Relaxed surfaces of PbLi2Cl6 (R-3)

Miller indices refer to the conventional cell with roughly a = 6.4 Å, c = 17.5 Å. A slab's termination, or an adsorbate's site, needn't be the most stable one. Unless it was free, the lattice is the bulk crystal's, which may come from another functional.

A (0001) slab (18 Cl, 6 Li and 3 Pb atoms), relaxed in r2SCAN+rVV10:
27
Lattice="6.3696 0 0 -3.1848 5.5162 0 0 0 28.9663" pbc="T T F"
Cl -1.052 1.829 7.195
Cl 2.126 3.691 7.195
Cl -1.075 5.512 7.195
Pb 0 0 8.616
Li 3.185 1.839 8.612
Li 0 3.677 8.619
Cl 4.259 0.008 10.038
Cl 1.063 1.824 10.038
Cl 4.233 3.684 10.038
Cl -1.066 1.854 13.063
Cl 2.112 3.665 13.063
Cl -1.046 5.513 13.063
Li 0 0 14.475
Li 3.185 1.839 14.491
Pb 0 3.677 14.483
Cl 1.046 1.842 15.904
Cl -2.112 3.689 15.904
Cl 1.066 5.501 15.904
Cl 2.122 0.015 18.928
Cl 5.295 1.83 18.928
Cl 2.137 3.671 18.928
Li 0 3.677 20.348
Li 0 0 20.354
Pb 3.185 1.839 20.35
Cl 4.236 0.01 21.772
Cl 1.075 1.843 21.772
Cl 4.243 3.664 21.772

A (10-17) slab (30 Cl, 10 Li and 5 Pb atoms), relaxed in r2SCAN+rVV10:
45
Lattice="6.3696 0 0 -3.1848 14.1394 0 0 0 27.6494" pbc="T T F"
Cl -1.938 12.975 7.297
Cl 4.328 0.618 7.9
Cl 1.091 2.2 8.712
Li 0.041 12.758 8.657
Pb -3.149 14.062 9.223
Cl 4.261 3.952 9.467
Cl 2.034 11.891 9.709
Li 3.214 1.685 10.004
Cl 1.089 5.6 10.218
Cl -1.068 13.567 10.629
Li 0.019 3.308 10.75
Cl 4.246 7.284 10.979
Cl 5.325 1.052 11.257
Pb 3.2 5.023 11.516
Cl 1.056 8.984 11.759
Cl 2.156 2.77 12.064
Li 0.009 6.694 12.272
Cl -2.114 10.628 12.534
Cl 5.308 4.442 12.813
Li 3.188 8.368 13.048
Cl 1.046 12.302 13.31
Cl 2.133 6.1 13.561
Pb 0 10.043 13.825
Cl -2.133 13.986 14.088
Cl -1.046 7.784 14.339
Li 3.181 11.718 14.601
Cl 4.246 1.504 14.837
Cl 2.114 9.457 15.115
Li -0.009 13.391 15.378
Cl 1.029 3.176 15.586
Cl -1.056 11.101 15.89
Pb -0.015 0.923 16.133
Cl 4.229 4.894 16.392
Cl 2.124 12.802 16.67
Li 3.166 2.638 16.899
Cl 1.068 6.518 17.02
Cl 2.096 0.346 17.431
Li -0.029 4.262 17.645
Cl 4.335 8.194 17.941
Cl 5.293 1.994 18.183
Pb 3.149 6.023 18.427
Cl 2.093 3.746 18.937
Li -0.041 7.328 18.993
Cl -1.143 5.329 19.749
Cl 1.938 7.11 20.353

A (01-15) slab (24 Cl, 8 Li and 4 Pb atoms), relaxed in r2SCAN+rVV10:
36
Lattice="6.3696 0 0 3.1848 10.8986 0 0 0 27.6742" pbc="T T F"
Cl 5.155 10.312 7.285
Cl 8.429 8.622 8.133
Li 3.169 10.711 8.593
Cl 5.29 7.175 9.152
Pb 6.355 9.5 9.35
Cl 4.371 0.81 9.54
Cl 2.131 5.533 10.144
Li 3.173 7.852 10.372
Cl 4.274 10.199 10.661
Cl 5.293 4.005 11.135
Li 6.362 6.35 11.318
Cl 7.42 8.65 11.52
Cl 2.12 2.462 12.13
Pb 3.178 4.765 12.335
Cl 4.237 7.066 12.555
Cl 5.323 0.906 13.154
Li 6.367 3.233 13.338
Cl 7.434 5.549 13.515
Cl 5.305 10.249 14.159
Li 3.187 1.667 14.336
Cl 4.232 3.994 14.52
Cl 8.502 8.732 15.119
Pb 6.376 0.135 15.339
Cl 1.065 2.438 15.544
Cl 5.32 7.148 16.154
Li 6.377 9.448 16.357
Cl 4.261 0.895 16.54
Cl 2.095 5.599 17.013
Li 3.197 7.946 17.302
Cl 4.239 10.265 17.531
Cl 5.183 4.09 18.134
Pb 6.384 6.299 18.325
Cl 7.449 8.624 18.522
Li 3.2 5.088 19.081
Cl 4.31 7.176 19.541
Cl 7.584 5.487 20.39

A (10-14) slab (24 Cl, 8 Li and 4 Pb atoms), relaxed in r2SCAN+rVV10:
36
Lattice="6.3696 0 0 0 9.3996 0 0 0 29.2187" pbc="T T F"
Cl 1.238 8.77 7.262
Cl 4.32 0.946 8.282
Li 3.215 8.218 8.528
Cl 5.21 7.124 9.332
Pb 0.025 9.348 9.398
Cl 1.08 2.284 9.462
Li 3.201 1.469 10.599
Cl 4.243 3.793 10.624
Cl 2.105 8.521 10.638
Cl 5.315 0.544 11.646
Li 0.009 2.853 11.713
Cl 1.074 5.189 11.759
Cl 2.149 2.003 12.853
Pb 3.187 4.326 12.884
Cl 4.236 6.643 12.925
Cl 5.299 3.438 13.989
Li 0.001 5.756 14.023
Cl 1.064 8.09 14.087
Cl 2.12 4.859 15.131
Cl 4.255 0.111 15.23
Li 3.184 7.193 15.195
Cl 5.319 6.306 16.294
Pb 6.367 8.623 16.334
Cl 1.035 1.546 16.366
Li 3.176 0.696 17.506
Cl 2.111 7.76 17.46
Cl 4.24 3.006 17.573
Li 6.354 2.08 18.62
Cl 1.08 4.428 18.581
Cl 5.311 9.156 18.595
Cl 2.105 1.266 19.757
Pb 3.16 3.601 19.821
Cl 4.344 5.825 19.887
Li 6.339 4.731 20.691
Cl 5.234 2.603 20.937
Cl 1.947 4.179 21.957

A (0001) slab (24 Cl, 8 Li and 4 Pb atoms), relaxed in r2SCAN+rVV10 with the first 12 atoms held:
36
Lattice="6.3696 0 0 -3.1848 5.5162 0 0 0 34.8193" pbc="T T F"
Li 0 0 14.476
Li 3.185 1.839 14.49
Pb 0 3.677 14.483
Cl 1.047 1.842 15.903
Cl -2.113 3.688 15.903
Cl 1.066 5.502 15.903
Cl 2.119 0.015 18.916
Cl 5.297 1.828 18.916
Cl 2.138 3.674 18.916
Li 0 0 20.343
Pb 3.185 1.839 20.336
Li 0 3.677 20.329
Cl -1.052 1.829 7.195
Cl 2.126 3.691 7.195
Cl -1.075 5.512 7.195
Pb 0 0 8.616
Li 3.185 1.839 8.612
Li 0 3.677 8.619
Cl 4.259 0.008 10.038
Cl 1.063 1.824 10.038
Cl 4.233 3.684 10.038
Cl -1.066 1.854 13.063
Cl 2.112 3.665 13.063
Cl -1.046 5.513 13.063
Cl 4.23 0.004 21.757
Cl 1.073 1.851 21.757
Cl 4.251 3.662 21.757
Cl -1.048 1.832 24.781
Cl 2.122 3.692 24.781
Cl -1.074 5.508 24.781
Pb 0 0 26.203
Li 3.185 1.839 26.201
Li 0 3.677 26.207
Cl 4.26 0.004 27.625
Cl 1.058 1.825 27.625
Cl 4.236 3.687 27.625
